Relaxed crystal structures

Y5In2O (Pnma), relaxed in r2SCAN:
{"group": "Pnma", "cell": {"a": 8.686, "b": 6.628, "c": 14.159}, "sites": [["Y", "4a", 0, 0, 0], ["Y", "4c", 0.0526, 0.25, 0.207], ["Y", "4c", 0.2693, 0.25, 0.8752], ["Y", "8d", 0.1309, 0.5037, 0.6001], ["In", "4c", 0.2103, 0.25, 0.4066], ["In", "4c", 0.4322, 0.25, 0.689], ["O", "4c", 0.179, 0.25, 0.0504]]}
